Relaxed structures: amorphous SiO2/HfO2 with an oxide layer of 50% Sr and 50% Tb

Each slab has the added oxide between SiO2 below and HfO2 above. Learned potentials melted, quenched and relaxed it. DFT then relaxed only its middle, for up to 12 steps.

A slab (Hf24O106Si24Sr4Tb4), relaxed in r2SCAN:
162
Lattice="10.5 0 0 0 10.5 0 0 0 29" pbc="T T F"
O 4.412 6.795 5.193
O 7.144 5.593 5.294
O 6.762 8.245 5.332
O 9.366 8.758 5.341
O 7.743 0.365 5.526
O 1.712 7.989 5.523
O 1.966 5.513 5.729
Si 6.051 6.814 5.707
O 9.973 4.476 5.775
Si 2.872 6.86 5.913
Si 7.913 9.271 5.921
O 7.751 3.126 6.071
Si 8.308 4.665 6.097
O 5.55 1.588 6.202
Si 0.274 8.526 6.16
Si 7.18 1.645 6.402
Si 0.908 4.649 6.634
O 0.64 10.018 6.652
O 3.124 0.401 6.753
O 1.903 3.441 7.157
Si 4.538 0.977 7.32
O 5.881 6.712 7.319
O 10.245 7.582 7.36
O 8.402 5.485 7.495
O 3.268 7.054 7.491
Si 1.796 0.036 7.623
O 7.734 9.245 7.57
O 4.245 4.676 7.695
O 7.498 1.3 7.98
O 0.429 5.288 8.067
Si 4.544 6.226 8.077
Si 9.655 6.299 8.145
Si 3.195 3.532 8.169
O 5.365 10.351 8.17
O 4.045 2.17 8.278
O 1.057 1.199 8.517
Si 6.973 10.341 8.528
O 2.264 9.379 8.668
O 4.844 6.379 9.641
O 9.253 6.82 9.595
O 2.703 3.866 9.679
Si 0.778 1.231 10.123
O 7.186 10.271 10.111
Si 2.314 9.413 10.277
O 0.469 2.731 10.502
O 10.068 0.307 10.726
O 2.124 0.489 10.755
O 3.739 8.907 10.784
Si 1.648 3.791 10.935
O 0.994 8.637 10.87
Si 8.662 7.097 11.035
O 0.872 5.195 11.12
Si 5.587 6.019 11.052
O 7.096 6.769 11.072
O 5.89 4.526 11.443
O 8.765 8.754 11.388
Si 7.39 9.78 11.631
Si 10.368 9.506 11.683
O 4.68 6.882 12.137
O 6.036 9.104 12.115
O 9.559 6.535 12.226
Si 4.495 8.502 12.165
Sr 4.536 2.711 12.281
O 2.324 3.341 12.258
Si 0.533 5.75 12.604
O 7.948 0.148 12.824
Sr 7.909 4.375 13.08
O 1.674 6.658 13.225
O 0.176 9.613 13.204
O 3.793 9.123 13.43
O 6.6 2.131 13.491
O 10.415 4.81 13.762
O 9.27 2.19 13.938
Si 7.939 1.321 13.996
O 4.666 4.241 14.161
Tb 1.917 9.684 14.528
Tb 3.476 6.009 14.572
O 5.54 6.961 14.886
Sr 5.703 9.503 15.237
O 1.743 1.184 15.255
Tb 0.525 2.952 15.281
O 4.355 1.026 15.433
O 7.475 4.927 15.357
O 7.553 0.815 15.466
Tb 5.559 2.815 15.46
Sr 0.13 6.609 15.451
O 2.007 4.688 15.649
Si 6.848 6.439 15.637
O 7.917 7.681 15.605
O 2.299 7.856 15.594
Hf 3.04 1.081 16.962
O 9.341 2.878 17.036
O 4.073 3.045 17.15
O 3.904 6.244 17.226
O 4.069 9.6 17.161
O 6.622 6.275 17.305
O 9.251 9.777 17.295
O 1.565 9.866 17.25
O 1.544 2.721 17.382
O 6.752 2.802 17.397
O 9.157 6.237 17.401
O 6.729 9.75 17.453
Hf 8.004 0.972 17.577
Hf 2.665 4.582 17.619
O 1.35 6.352 17.554
Hf 2.723 8.049 17.621
Hf 8.065 4.479 17.658
Hf 8.095 8.121 17.741
O 4.222 1.072 18.794
Hf 0.244 9.875 18.832
Hf 0.188 2.711 18.888
Hf 5.307 2.816 18.908
Hf 5.263 6.274 18.902
Hf 5.29 9.794 18.889
O 9.435 1.097 18.988
Hf 0.016 6.25 18.985
O 9.444 4.428 19.118
O 4.22 8.011 19.119
O 9.529 8.07 19.138
O 4.194 4.552 19.166
O 6.74 1.046 19.298
O 1.468 4.511 19.328
O 6.759 4.58 19.284
O 6.76 7.985 19.325
O 1.528 8.172 19.33
O 1.427 1.037 19.391
O 0.347 2.803 20.995
O 5.593 2.805 21.019
O 0.345 6.302 20.995
O 5.592 6.304 21.018
O 0.345 9.803 20.995
O 5.592 9.803 21.019
O 2.875 2.797 21.204
O 8.12 2.806 21.203
O 2.873 6.298 21.202
O 8.119 6.303 21.203
O 2.874 9.799 21.204
O 8.117 9.804 21.205
Hf 1.76 1.048 21.483
Hf 7.004 1.055 21.5
Hf 1.76 4.548 21.48
Hf 7.004 4.554 21.501
Hf 1.759 8.049 21.48
Hf 7.004 8.053 21.5
Hf 4.34 2.797 22.602
Hf 9.597 2.803 22.583
Hf 4.339 6.298 22.6
Hf 9.597 6.302 22.582
Hf 4.34 9.798 22.602
Hf 9.596 9.802 22.583
O 0.389 8.053 22.95
O 3.191 1.047 23.023
O 0.387 1.053 22.951
O 5.635 1.052 22.975
O 8.449 1.056 23.018
O 0.39 4.55 22.951
O 3.192 4.548 23.018
O 5.635 4.551 22.976
O 8.45 4.555 23.019
O 3.192 8.047 23.018
O 5.635 8.049 22.975
O 8.45 8.053 23.017

A slab (Hf24O106Si24Sr4Tb4), relaxed in r2SCAN:
162
Lattice="10.5 0 0 0 10.5 0 0 0 29" pbc="T T F"
O 4.008 6.889 5.256
O 0.987 2.714 5.394
O 1.86 5.415 5.382
O 1.375 8.033 5.439
O 0.278 0.039 5.586
O 5.607 4.732 5.626
O 6.736 7.254 5.64
O 9.162 8.438 5.793
Si 5.41 6.345 5.95
Si 2.464 6.873 5.852
O 5.872 1.86 5.977
Si 0.933 4.253 6.015
O 9.908 4.815 6.121
Si 0.179 8.973 6.093
Si 1.073 1.298 6.245
O 6.916 9.828 6.239
Si 6.163 3.413 6.443
Si 7.649 8.38 6.431
O 2.594 0.757 6.466
O 7.766 3.491 6.462
Si 6.219 0.589 6.974
Si 8.824 4.387 7.261
O 1.383 4.031 7.545
O 5.21 6.527 7.548
O 2.664 7.051 7.472
O 4.829 0.07 7.67
O 0.377 8.959 7.691
O 0.527 1.597 7.775
Si 3.307 0.58 7.921
O 5.564 3.476 7.944
O 8.032 5.595 7.941
O 7.77 8.082 8.041
O 7.292 1.156 8.086
Si 3.836 6.4 8.399
O 3.392 2.081 8.544
Si 0.557 3.048 8.523
O 9.531 3.603 8.501
O 3.46 4.846 8.522
Si 4.21 3.451 8.807
O 2.446 10.055 8.884
Si 7.941 6.817 9.034
Si 1.121 9.121 9.111
Si 7.501 0.88 9.647
O 4.144 7.163 9.778
O 1.571 7.681 9.757
O 1.162 2.958 10
O 6.8 6.233 10.029
O 9.081 7.395 10.052
O 0.014 9.628 10.207
O 8.716 1.527 10.316
O 6.389 10.492 10.274
O 4.565 3.449 10.396
O 0.882 5.389 10.937
Si 9.612 8.541 11.126
Si 1.368 6.906 11.167
Si 1.113 3.832 11.365
Si 4.26 7.098 11.371
Si 6.753 5.678 11.561
O 3.793 1.299 11.732
O 7.085 4.051 11.681
Si 3.93 2.876 11.788
O 5.156 5.863 11.945
O 2.766 6.845 11.997
O 0.26 7.723 11.995
O 2.541 3.652 12.118
O 4.783 8.336 12.227
O 8.755 9.329 12.189
Tb 5.361 10.466 12.211
O 10.395 3.414 12.296
Sr 9.513 1.089 12.48
O 7.789 6.392 12.511
O 6.916 1.503 12.795
Si 6.617 3.07 12.912
O 4.973 3.266 13.054
Tb 9.255 5.009 13.327
O 7.454 3.638 14.199
O 0.062 6.364 14.307
Tb 4.337 7.176 14.363
O 4.494 10.204 14.363
O 1.58 0.03 14.503
Sr 10.047 8.623 14.925
O 2.93 5.66 14.997
O 5.928 5.924 14.984
O 9.094 1.144 15.053
Si 3.045 10.149 15.113
O 10.112 3.885 15.171
Sr 4.558 3.903 15.609
O 2.985 8.568 15.625
Hf 1.068 5.386 15.679
Hf 8.531 2.815 15.815
O 7.677 8.208 15.797
Sr 6.722 10.383 15.909
Tb 0.811 1.309 16.343
O 3.053 0.706 16.393
Hf 6.948 6.583 16.557
O 6.79 2.255 16.818
O 1.853 3.73 16.776
O 1.09 6.902 16.931
O 8.754 5.657 17.081
O 10.474 9.918 17.104
O 4.883 7.175 17.156
O 9.643 2.352 17.437
O 5.919 4.751 17.531
Hf 2.832 7.669 17.484
O 5.107 9.953 17.655
O 4.13 2.677 17.975
Hf 3.487 0.58 18.382
O 3.113 5.751 18.483
O 2.53 9.308 18.506
O 7.859 9.826 18.455
O 1.786 1.792 18.644
Hf 6.121 3.063 18.574
Hf 2.488 3.701 18.582
O 7.139 6.777 18.776
Hf 9.755 9.537 18.855
Hf 8.91 5.91 19.047
Hf 5.087 6.08 18.998
O 7.973 3.798 19.199
Hf 9.65 2.661 19.342
Hf 6.103 9.546 19.27
O 9.943 7.628 19.508
O 0.176 4.338 19.578
O 5.262 0.861 19.713
O 10.106 0.753 19.792
O 5.055 4.259 19.842
O 5.037 7.932 19.805
O 3.68 2.547 21.42
O 8.93 2.55 21.408
O 3.679 6.046 21.42
O 8.934 6.052 21.405
O 3.676 9.554 21.42
O 8.93 9.561 21.405
O 6.208 2.548 21.614
O 0.961 2.551 21.611
O 0.962 6.048 21.607
O 6.208 6.051 21.606
O 0.959 9.553 21.613
O 6.205 9.551 21.607
Hf 5.091 0.8 21.903
Hf 10.345 0.803 21.893
Hf 5.094 4.299 21.9
Hf 10.347 4.299 21.89
Hf 5.093 7.8 21.9
Hf 10.349 7.8 21.889
Hf 2.431 2.548 23.006
Hf 7.685 2.549 22.996
Hf 2.43 6.046 23.004
Hf 7.684 6.051 22.99
Hf 2.429 9.55 23.006
Hf 7.683 9.551 22.992
O 1.284 0.801 23.427
O 3.727 0.799 23.381
O 6.537 0.798 23.425
O 8.979 0.803 23.369
O 1.283 4.3 23.427
O 3.728 4.296 23.376
O 6.538 4.304 23.421
O 8.978 4.302 23.361
O 1.286 7.797 23.422
O 3.728 7.798 23.376
O 6.539 7.802 23.42
O 8.981 7.803 23.358

A slab (Hf24O106Si24Sr4Tb4), relaxed in r2SCAN:
162
Lattice="10.5 0 0 0 10.5 0 0 0 29" pbc="T T F"
O 7.545 0.778 5.101
O 10.329 0.141 5.218
O 1.851 8.677 5.329
O 4.796 1.503 5.445
O 2.401 5.958 5.547
O 2.276 0.732 5.595
O 6.737 3.185 5.613
Si 8.825 0.057 5.83
O 4.416 7.71 5.831
O 8.548 8.969 5.825
Si 6.364 1.635 5.859
Si 1.202 10.078 5.923
O 6.147 5.694 6.025
Si 2.773 7.508 5.983
O 2.776 3.269 6.105
Si 3.366 1.736 6.212
Si 2.027 4.667 6.515
O 0.393 4.509 6.561
Si 6.69 4.343 6.726
O 9.346 6.672 6.766
Si 5.548 6.995 6.787
Si 8.456 7.984 7.091
O 8.212 4.478 7.269
O 6.854 7.806 7.299
O 8.913 0.657 7.362
O 6.475 1.238 7.441
Si 9.656 5.201 7.377
O 0.888 9.844 7.513
O 2.497 7.604 7.582
O 3.584 1.217 7.728
O 5.593 3.934 7.868
O 2.55 5.073 8.003
O 4.798 6.534 8.147
Si 7.773 1.135 8.424
O 9.142 8.653 8.395
Si 3.217 6.475 8.493
Si 0.05 9.358 8.815
O 10.115 5.268 8.924
O 8.238 2.508 9.11
Si 3.561 0.989 9.298
Si 5.195 3.499 9.387
O 7.306 0.129 9.592
O 3.435 9.921 9.616
O 1.142 8.51 9.675
O 4.931 1.875 9.793
O 2.371 1.891 9.929
O 3.817 4.157 9.889
O 3.151 7.076 9.986
O 10.144 10.403 10.04
Si 2.643 8.62 10.335
O 6.419 3.92 10.38
Si 10.296 4.913 10.487
Si 7.834 3.12 10.556
O 1.161 4.092 10.601
Si 2.577 3.353 10.657
O 9.037 4.037 11.046
Si 7.176 0.285 11.21
O 10.338 6.192 11.425
O 7.468 1.898 11.56
Si 9.991 10.08 11.664
O 2.877 8.81 11.886
O 8.347 9.882 11.867
O 5.814 10.45 11.929
O 3.051 3.138 12.143
O 10.446 8.621 12.225
Tb 4.959 2.037 12.466
O 0.094 0.626 12.676
Si 0.015 7.08 12.767
O 5.213 6.444 13.12
O 1.425 6.938 13.518
Tb 3.405 7.678 13.618
Sr 7.058 8.38 13.598
O 3.478 1.197 13.75
Sr 1.201 2.376 13.801
O 5.594 3.617 13.779
O 9.298 6.948 13.849
Si 5.317 5.186 14.137
O 0.739 4.571 14.644
Sr 0.102 9.382 14.823
O 8.888 3.212 14.921
O 3.86 5.024 14.947
O 5.349 10.134 14.852
Si 3.847 0.249 14.971
O 2.819 9.475 15.03
O 8.167 0.085 15.057
O 6.565 5.522 15.169
Tb 9.211 5.229 15.459
Hf 1.974 5.258 15.915
O 4.573 7.455 15.915
O 7.202 8.221 16.045
O 0.108 0.841 16.086
Hf 8.742 1.774 16.128
O 3.694 1.218 16.285
Tb 4.9 3.189 16.334
O 1.711 7.243 16.346
Hf 6.729 10.153 16.409
O 6.718 1.762 16.578
Hf 6.216 6.649 16.88
Hf 3.152 8.412 16.929
O 2.538 3.772 17.131
O 0.353 5.139 17.251
O 8.006 5.565 17.368
O 5.165 4.979 17.626
O 4.86 9.794 17.677
O 1.875 9.916 17.716
O 8.524 10.308 17.72
O 9.889 2.51 17.938
Hf 0.216 0.606 18.142
Hf 3.408 0.856 18.357
O 4.637 2.444 18.575
Hf 0.981 3.76 18.578
O 3.584 7.583 18.701
O 6.626 7.628 18.756
O 1.697 1.807 18.865
O 9.328 7.439 19.173
Hf 8.417 5.692 19.263
Hf 4.766 4.209 19.427
Hf 8.35 9.155 19.388
Hf 5.019 8.762 19.505
Sr 1.255 7.24 19.552
O 2.925 4.817 19.824
O 10.192 4.904 19.838
O 10.082 10.12 19.832
O 6.625 4.957 19.945
O 6.607 10.008 19.948
O 3.51 10.167 19.926
O 1.377 3.536 21.575
O 4.878 3.536 21.572
O 8.381 3.538 21.57
O 1.37 8.787 21.567
O 4.879 8.786 21.567
O 8.389 8.788 21.567
O 1.377 0.815 21.761
O 4.879 0.811 21.763
O 8.38 0.814 21.758
O 1.376 6.062 21.763
O 4.877 6.061 21.764
O 8.378 6.064 21.759
Hf 6.631 10.199 22.049
Hf 3.125 4.947 22.057
Hf 6.628 4.947 22.054
Hf 10.126 4.945 22.055
Hf 3.126 10.2 22.05
Hf 10.128 10.195 22.052
Hf 8.38 7.533 23.15
Hf 1.377 2.28 23.157
Hf 4.879 2.283 23.154
Hf 8.38 2.281 23.152
Hf 1.375 7.534 23.151
Hf 4.878 7.533 23.151
O 3.128 3.576 23.53
O 6.63 3.575 23.525
O 10.124 3.573 23.528
O 3.124 8.826 23.518
O 6.631 8.826 23.519
O 10.129 8.825 23.53
O 3.128 1.134 23.578
O 6.629 1.134 23.577
O 10.128 1.13 23.579
O 3.126 6.387 23.579
O 6.628 6.386 23.577
O 10.125 6.382 23.579

A slab (Hf24O106Si24Sr4Tb4), relaxed in r2SCAN:
162
Lattice="10.5 0 0 0 10.5 0 0 0 29" pbc="T T F"
O 3.939 5.173 5.184
O 6.318 6.711 5.161
O 8.316 8.392 5.339
O 1.421 1.264 5.415
O 9.181 1.003 5.481
O 1.202 4.577 5.479
O 3.978 0.631 5.616
O 5.67 9.144 5.647
O 0.269 9.429 5.615
O 8.992 4.563 5.677
O 10.44 6.802 5.687
O 6.534 1.057 5.84
Si 5.37 5.598 5.853
Si 6.825 8.054 5.922
Si 0.126 0.5 5.998
O 6.305 4.277 6.009
Si 9.786 8.22 6.046
Si 2.709 4.539 6.072
Si 10.389 5.257 6.16
Si 5.329 0.082 6.29
Si 2.78 1.459 6.284
O 3.137 3.019 6.369
Si 7.97 1.132 6.562
Si 7.769 4.099 6.667
O 8.038 2.604 7.198
O 4.993 6.322 7.253
O 2.613 5.385 7.456
O 0.086 0.824 7.611
O 7.034 8.044 7.551
O 9.595 8.329 7.661
O 8.042 10.459 7.674
O 2.591 0.856 7.785
O 10.423 5.112 7.794
O 5.168 0.045 7.913
O 7.86 4.992 8.017
Si 8.206 8.943 8.24
Si 3.793 6.082 8.296
Si 1.27 0.757 8.712
Si 9.235 4.966 8.886
O 3.276 7.452 8.998
Si 5.921 10.186 9.397
O 4.368 5.156 9.506
O 1.032 9.844 9.476
O 7.357 9.261 9.614
O 1.503 1.838 9.92
O 9.43 3.731 9.975
O 6.13 1.082 10.098
O 9.289 6.088 10.089
O 4.812 9.223 10.195
Si 3.693 8.114 10.42
Si 4.883 5.495 11.009
O 6.457 5.94 11.029
Si 1.017 9.489 11.047
Si 9.533 4.864 11.169
O 2.392 8.621 11.285
Si 2.097 1.566 11.441
O 4.113 6.897 11.467
O 10.218 8.676 11.477
O 3.62 1.178 11.611
Tb 5.534 2.097 11.863
O 0.437 5.002 11.903
O 1.157 0.311 11.981
O 4.66 4.266 11.994
O 8.314 4.649 12.277
O 1.819 2.814 12.417
Si 7.268 5.996 12.436
O 8.376 7.141 12.505
O 7.485 1.241 12.733
Si 9.529 8.215 12.893
Si 1.182 4.131 13.081
O 8.656 9.398 13.531
O 6.343 5.923 13.727
Sr 2.522 7.556 13.682
O 2.274 5.091 13.762
O 0.174 7.636 13.846
Si 7.881 0.246 13.956
Tb 8.152 3.052 14.036
O 5.802 2.868 14.077
O 0.03 3.605 14.093
Tb 4.477 4.702 14.431
O 6.511 10.355 14.75
O 8.921 1.125 14.862
Sr 10.082 5.695 15.354
Sr 6.322 8.017 15.381
Sr 0.894 1.592 15.485
O 3.961 6.805 15.537
Tb 5.119 1.454 15.669
O 3.255 0.198 15.844
O 3.691 3.32 15.916
O 8.179 3.961 15.891
O 8.359 7.036 16.083
O 7.158 1.642 17.429
O 10.326 4.565 17.425
O 4.682 8.832 17.504
O 9.811 1.698 17.622
O 2.024 1.859 17.611
O 4.933 5.234 17.63
Hf 3.661 6.954 17.57
O 7.268 8.965 17.598
O 9.833 9.025 17.655
O 4.529 1.673 17.792
Hf 8.52 3.472 17.751
Hf 3.229 10.425 17.852
Hf 8.45 0.118 18.024
Hf 3.346 3.543 17.953
O 2.296 5.492 17.97
Hf 8.5 7.323 17.959
O 2.163 8.405 17.963
O 7.901 5.375 18.2
Hf 0.636 5.047 19.135
Hf 0.674 1.816 19.17
Hf 5.936 1.77 19.222
Hf 6.141 5.292 19.237
Hf 0.617 8.905 19.163
Hf 5.864 8.85 19.192
O 1.771 0.058 19.313
O 7.073 3.413 19.308
O 10.165 6.983 19.402
O 7.089 0.077 19.528
O 1.87 3.48 19.469
O 4.503 7.065 19.547
O 7.05 7.213 19.466
O 4.573 3.52 19.628
O 4.493 10.447 19.631
O 9.759 0.062 19.666
O 9.797 3.476 19.659
O 0.442 1.759 21.302
O 5.692 1.76 21.304
O 0.442 5.269 21.3
O 5.692 5.265 21.304
O 0.444 8.766 21.301
O 5.693 8.766 21.304
O 3.165 1.769 21.497
O 8.414 1.77 21.497
O 3.165 5.269 21.498
O 8.414 5.269 21.496
O 3.165 8.768 21.497
O 8.416 8.767 21.497
Hf 4.281 0.018 21.787
Hf 9.531 0.019 21.785
Hf 4.279 3.519 21.79
Hf 9.528 3.52 21.787
Hf 4.28 7.02 21.787
Hf 9.53 7.019 21.785
Hf 1.694 1.766 22.886
Hf 6.945 1.766 22.888
Hf 1.694 5.268 22.886
Hf 6.945 5.268 22.888
Hf 1.694 8.767 22.886
Hf 6.946 8.767 22.887
O 0.401 0.018 23.258
O 2.842 0.018 23.311
O 5.652 0.019 23.26
O 8.093 0.017 23.31
O 0.402 3.52 23.256
O 2.842 3.518 23.314
O 5.652 3.518 23.262
O 8.093 3.519 23.314
O 0.401 7.02 23.258
O 2.842 7.018 23.311
O 5.652 7.022 23.26
O 8.094 7.016 23.312

A slab (Hf24O106Si24Sr4Tb4), relaxed in r2SCAN:
162
Lattice="10.5 0 0 0 10.5 0 0 0 29" pbc="T T F"
O 1.486 5.811 5.019
O 1.448 0.438 5.313
O 2.027 2.975 5.275
O 0.643 8.482 5.376
O 9.312 0.175 5.694
O 3.98 1.221 5.691
Si 1.259 4.335 5.733
O 10.128 4.132 5.772
O 6.756 0.891 5.856
Si 1.515 7.2 5.928
O 5.111 9.277 5.937
Si 0.287 9.986 5.935
Si 2.407 1.551 6.009
O 3.102 7.544 6.142
Si 5.26 0.381 6.261
Si 8.188 0.898 6.668
Si 4.492 8.036 6.82
O 7.865 5.227 6.949
O 8.543 2.497 6.995
Si 9.067 4.085 7.027
O 5.612 6.841 7.016
O 1.867 4.511 7.236
O 0.76 6.857 7.335
O 2.063 1.444 7.639
O 0.387 9.993 7.558
Si 6.961 6.324 7.814
O 5.217 0.581 7.862
O 8.077 10.421 8.013
Si 0.943 5.465 8.156
O 7.754 7.709 8.247
O 10.018 4.666 8.278
O 4.125 8.691 8.277
Si 0.948 0.635 8.559
Si 7.73 9.148 8.947
Si 4.861 9.972 8.97
O 6.409 5.694 9.188
O 6.26 9.369 9.566
O 10.37 1.213 9.655
O 1.465 5.704 9.654
O 1.845 10.472 9.781
O 8.794 9.003 10.124
O 4.356 0.295 10.262
Si 6.429 5.58 10.81
Si 0.743 0.438 10.922
O 5.384 4.34 11.1
O 7.914 5.019 11.14
Si 0.673 5.672 11.065
O 10.365 4.254 11.222
O 10.207 6.95 11.205
Si 9.565 8.431 11.403
O 0.27 9.502 11.578
O 6.172 6.877 11.706
Si 4.675 0.632 11.791
O 8.301 2.463 11.757
Si 8.876 3.988 11.86
O 4.119 2.142 12.115
O 6.289 0.611 12.238
O 0.961 1.304 12.214
O 1.791 5.591 12.23
Si 4.937 3.548 12.421
O 8.684 8.571 12.731
O 4.049 9.912 12.656
Si 7.294 1.812 12.89
O 3.924 4.55 13.21
O 3.448 7.371 13.173
Tb 6.558 8.457 13.161
O 6.233 3.026 13.255
Sr 1.323 3.231 13.441
O 9.114 4.319 13.418
Si 2.92 5.861 13.387
Si 3.415 8.899 13.821
O 8.137 1.208 14.094
Sr 10.317 10.149 14.058
O 2.088 9.419 14.468
O 2.227 5.534 14.791
O 4.705 8.873 14.823
Si 9.192 4.516 15.039
O 7.111 7.936 15.149
O 9.54 6.059 15.333
O 2.508 2.636 15.358
O 10.411 3.542 15.452
O 4.886 5.621 15.69
O 7.84 3.987 15.752
Sr 4.24 0.847 15.977
O 5.265 3.002 16.225
Hf 3.536 4.103 16.224
O 10.314 8.564 16.184
O 0.017 0.926 16.284
Tb 8.275 1.759 16.382
Hf 5.122 7.5 16.36
O 6.62 0.159 16.461
Tb 1.102 6.619 16.506
Hf 8.499 7.424 16.551
O 3.141 7.373 16.978
Hf 6.285 4.586 17.068
Hf 0.868 2.744 17.188
O 6.796 6.521 17.194
O 1.867 4.717 17.32
Hf 0.895 9.909 17.394
O 2.803 10.193 17.591
O 2.806 2.474 17.859
O 9.521 2.967 17.879
O 9.745 6.314 18.009
O 5.275 8.538 18.106
O 4.471 4.584 18.183
O 8.261 8.627 18.181
Hf 6.628 10.075 18.266
O 8.108 0.933 18.475
O 7.361 4.223 18.642
O 0.779 0.923 18.825
O 0.847 8.407 18.794
O 5.182 0.901 18.876
Tb 3.294 8.065 19.168
Hf 3.252 1.006 19.29
Hf 2.694 4.396 19.323
O 0.747 3.862 19.387
Hf 9.299 4.527 19.352
Hf 9.541 7.945 19.66
Hf 9.545 1.175 19.824
Sr 5.954 3.053 20.202
O 2.961 6.157 20.172
O 3.396 2.78 20.326
O 8.715 6.267 20.331
O 8.921 9.803 20.332
O 3.098 9.852 20.329
O 8.603 2.835 20.392
O 4.663 1.035 21.969
O 9.91 1.045 21.957
O 4.667 4.538 21.966
O 9.912 4.542 21.96
O 4.668 8.03 21.972
O 9.915 8.039 21.961
O 2.137 1.03 22.153
O 7.383 1.045 22.16
O 2.137 4.53 22.154
O 7.385 4.547 22.165
O 2.141 8.029 22.16
O 7.385 8.042 22.164
Hf 3.253 2.782 22.446
Hf 8.499 2.795 22.445
Hf 3.255 6.278 22.45
Hf 8.501 6.294 22.449
Hf 8.498 9.794 22.444
Hf 3.253 9.781 22.451
Hf 0.663 1.033 23.541
Hf 0.664 4.531 23.544
Hf 0.665 8.031 23.545
Hf 5.915 1.04 23.554
Hf 5.914 4.54 23.556
Hf 5.916 8.038 23.558
O 4.62 2.79 23.923
O 9.871 2.79 23.917
O 4.617 6.282 23.931
O 9.869 6.288 23.922
O 4.617 9.787 23.93
O 9.868 9.794 23.915
O 1.812 2.779 23.967
O 7.063 2.792 23.976
O 1.81 6.278 23.968
O 7.063 6.294 23.982
O 1.808 9.78 23.968
O 7.06 9.792 23.973

A slab (Hf24O106Si24Sr4Tb4), relaxed in r2SCAN:
162
Lattice="10.5 0 0 0 10.5 0 0 0 29" pbc="T T F"
O 1.109 0.936 5.236
O 3.78 10.468 5.158
O 9.047 0.356 5.447
O 6.567 9.819 5.417
O 8.426 7.992 5.575
Si 2.573 0.771 5.917
Si 8.095 9.594 5.949
Si 10.237 1.318 6.071
O 10.096 2.97 6.082
O 6.473 6.124 6.073
Si 5.128 10.182 6.082
O 3.135 2.263 6.256
O 8.878 5.301 6.321
Si 7.968 6.648 6.431
O 5.051 3.951 6.601
O 5.435 1.147 6.764
Si 9.962 4.317 7.044
O 4.681 8.892 6.967
Si 4.541 2.48 7.052
Si 5.628 5.337 7.224
O 0.673 5.413 7.323
O 2.347 10.496 7.353
O 10.433 0.871 7.626
O 8.275 9.634 7.561
O 2.32 7.533 7.742
O 4.578 6.407 7.832
O 7.896 7.128 8
Si 3.906 7.888 7.981
Si 0.96 6.769 8.217
O 10.276 7.886 8.205
O 6.603 4.826 8.423
Si 1.273 0.52 8.457
O 9.624 3.639 8.491
Si 8.754 8.41 8.513
O 4.354 2.448 8.658
O 1.728 2.058 8.83
O 4.24 8.313 9.522
O 7.742 2.134 9.64
Si 3.029 2.566 9.606
O 1.192 6.227 9.74
Si 8.754 3.303 9.828
O 1.327 10.261 9.887
O 8.711 8.905 9.996
O 2.739 4.044 10.136
Si 6.471 4.939 10.065
O 8.094 4.741 10.42
O 6.043 6.5 10.449
O 3.308 1.387 10.744
O 5.559 3.922 10.838
Si 2.162 5.421 10.76
Si 4.71 7.355 10.772
Sr 5.89 1.589 10.876
O 9.761 2.965 11.122
O 3.423 6.404 11.155
Si 2.087 0.347 11.252
Si 8.497 9.433 11.494
O 6.908 9.812 11.549
O 9.257 0.358 11.781
O 1.155 1.485 12.007
Si 10.04 1.713 12.105
O 1.374 5.149 12.131
O 4.929 8.244 12.102
O 2.466 9.732 12.289
Sr 9.16 5.701 12.544
O 9.025 8.301 12.47
Si 5.869 9.422 12.803
O 5.091 0.309 13.099
Sr 2.505 7.348 13.527
O 9.921 2.153 13.67
Tb 1.631 3.643 13.813
O 7.899 3.833 13.845
O 6.83 8.898 13.954
O 10.296 6.802 14.374
Tb 3.24 10.372 14.417
Si 9.085 3.215 14.697
Tb 8.997 8.602 14.711
O 10.358 4.223 14.913
O 2.199 5.354 14.94
O 4.362 8.626 14.896
O 2.447 2.031 15.041
O 1.487 9.092 15.08
Sr 6.261 2.296 15.511
O 7.266 0.118 15.87
Hf 0.54 5.86 15.979
O 7.551 7.591 15.981
Hf 6.074 8.956 16.02
O 8.667 2.72 16.152
O 4.224 0.744 16.288
O 9.966 10.16 16.288
Si 3.243 2.002 16.481
Si 0.731 9.135 16.508
O 4.207 3.324 16.634
O 10.428 7.702 16.765
Hf 8.368 0.382 17.657
O 9.98 5.173 17.688
O 2.022 5.808 17.676
O 4.748 8.717 17.72
O 1.81 9.103 17.741
O 6.989 2.133 17.845
O 2.254 2.283 17.772
O 7.13 9.217 17.886
O 7.365 5.325 17.967
Tb 8.419 7.37 18.073
O 4.564 5.815 18.167
Hf 8.495 3.663 18.286
Hf 3.325 4.213 18.253
Hf 3.329 7.467 18.347
O 9.682 1.853 18.459
O 9.515 9.516 18.746
Hf 0.836 2.216 19.476
Hf 6.095 5.479 19.523
Hf 0.581 5.639 19.463
Hf 5.853 9.148 19.494
Hf 6.032 1.902 19.631
Hf 0.683 9.037 19.574
O 7.274 0.364 19.713
O 1.876 4.02 19.669
O 1.823 7.317 19.723
O 6.897 7.32 19.704
O 4.578 3.741 19.78
O 1.29 0.39 19.886
O 4.657 0.384 19.936
O 7.167 3.698 19.885
O 9.82 3.927 19.944
O 9.802 7.197 19.937
O 4.366 7.624 20.03
O 0.385 2.11 21.63
O 5.638 2.11 21.636
O 0.388 5.606 21.629
O 5.637 5.611 21.637
O 0.387 9.107 21.63
O 5.64 9.107 21.635
O 3.112 2.112 21.832
O 8.358 2.111 21.824
O 3.11 5.613 21.831
O 8.36 5.613 21.823
O 3.11 9.114 21.832
O 8.362 9.111 21.825
Hf 4.226 0.362 22.124
Hf 9.475 0.362 22.112
Hf 4.226 3.864 22.121
Hf 9.474 3.862 22.11
Hf 4.224 7.364 22.123
Hf 9.476 7.362 22.111
Hf 1.639 2.111 23.217
Hf 6.892 2.109 23.218
Hf 1.638 5.609 23.217
Hf 6.893 5.612 23.218
Hf 1.637 9.11 23.218
Hf 6.894 9.108 23.218
O 0.346 0.361 23.585
O 2.785 0.362 23.648
O 5.6 0.36 23.593
O 8.041 0.36 23.64
O 0.345 3.862 23.585
O 2.786 3.862 23.645
O 5.598 3.864 23.593
O 8.039 3.862 23.637
O 0.344 7.362 23.585
O 2.784 7.362 23.646
O 5.598 7.366 23.593
O 8.041 7.36 23.641
